Relaxed crystal structures

TbFe2Si2 (I4/mmm), relaxed in r2SCAN:
{"group": "I4/mmm", "cell": {"a": 3.87, "c": 10.448}, "sites": [["Tb", "2a", 0, 0, 0], ["Fe", "4d", 0, 0.5, 0.25], ["Si", "4e", 0, 0, 0.3854]]}

TbFe2Si2 (I4/mmm), no spin, relaxed in r2SCAN:
{"group": "I4/mmm", "cell": {"a": 3.955, "c": 9.442}, "sites": [["Tb", "2a", 0, 0, 0], ["Fe", "4d", 0, 0.5, 0.25], ["Si", "4e", 0, 0, 0.3624]]}

TbFe2Si2 (I4/mmm), relaxed in PBEsol:
{"group": "I4/mmm", "cell": {"a": 3.916, "c": 9.465}, "sites": [["Tb", "2a", 0, 0, 0], ["Fe", "4d", 0, 0.5, 0.25], ["Si", "4e", 0, 0, 0.3658]]}

TbTc2Si2 (I4/mmm), relaxed in r2SCAN:
{"group": "I4/mmm", "cell": {"a": 4.103, "c": 10.149}, "sites": [["Tb", "2a", 0, 0, 0], ["Tc", "4d", 0, 0.5, 0.25], ["Si", "4e", 0, 0, 0.3769]]}

TbBe2Si2 (I4/mmm), relaxed in r2SCAN:
{"group": "I4/mmm", "cell": {"a": 3.879, "c": 9.826}, "sites": [["Tb", "2a", 0, 0, 0], ["Be", "4d", 0, 0.5, 0.25], ["Si", "4e", 0, 0, 0.3769]]}
